Relaxed crystal structures

ZnIn2SnN4 (Pmn21), relaxed in HSE06:
{"group": "Pmn2_1", "cell": {"a": 6.912, "b": 5.99, "c": 5.583}, "sites": [["In", "4b", 0.2495, 0.3309, 0], ["Zn", "2a", 0, 0.1643, 0.5003], ["Sn", "2a", 0, 0.8372, 0.0008], ["N", "4b", 0.2517, 0.3248, 0.3876], ["N", "2a", 0, 0.1571, 0.8701], ["N", "2a", 0, 0.8407, 0.3703]]}

Tl3InO6 (Ia-3), relaxed in HSE06:
{"group": "Ia-3", "cell": {"a": 10.441}, "sites": [["In", "8b", 0.25, 0.25, 0.25], ["Tl", "24d", 0.466, 0, 0.25], ["O", "48e", 0.3845, 0.1587, 0.3824]]}

Tl3InO6 (R3), relaxed in HSE06:
{"group": "R3", "cell": {"a": 5.673, "c": 14.822}, "sites": [["In", "3a", 0, 0, 0.357], ["Tl", "3a", 0, 0, 0.1376], ["Tl", "3a", 0, 0, 0.6415], ["Tl", "3a", 0, 0, 0.862], ["O", "9b", 0.2915, 0.0038, 0.2548], ["O", "9b", 0.7065, 0.0146, 0.7526]]}

TlInTeO6 (P321), relaxed in HSE06:
{"group": "P321", "cell": {"a": 9.021, "c": 4.896}, "sites": [["Te", "1a", 0, 0, 0], ["Te", "2d", "1/3", "2/3", 0.5115], ["In", "3e", 0.3705, 0, 0], ["Tl", "3f", 0.7082, 0, 0.5], ["O", "6g", 0.122, 0.9185, 0.7858], ["O", "6g", 0.4139, 0.5458, 0.7349], ["O", "6g", 0.2462, 0.7816, 0.2878]]}

Tl3InO6 (R-3), relaxed in HSE06:
{"group": "R-3", "cell": {"a": 9.357, "c": 11.278}, "sites": [["Tl", "18f", 0.0401, 0.2659, 0.2117], ["In", "3a", 0, 0, 0], ["In", "3b", 0, 0, 0.5], ["O", "18f", 0.0256, 0.1865, 0.876], ["O", "18f", 0.0271, 0.2126, 0.4036]]}

Tl3InO6 (Ibca), relaxed in HSE06:
{"group": "Ibca", "cell": {"a": 10.414, "b": 10.445, "c": 10.463}, "sites": [["Tl", "8b", 0.25, 0.25, 0.25], ["In", "8c", 0.466, 0, 0.25], ["Tl", "8d", 0.25, 0.4682, 0], ["Tl", "8e", 0, 0.25, 0.4667], ["O", "16f", 0.3937, 0.1484, 0.3809], ["O", "16f", 0.3859, 0.392, 0.1556], ["O", "16f", 0.1543, 0.3835, 0.3846]]}
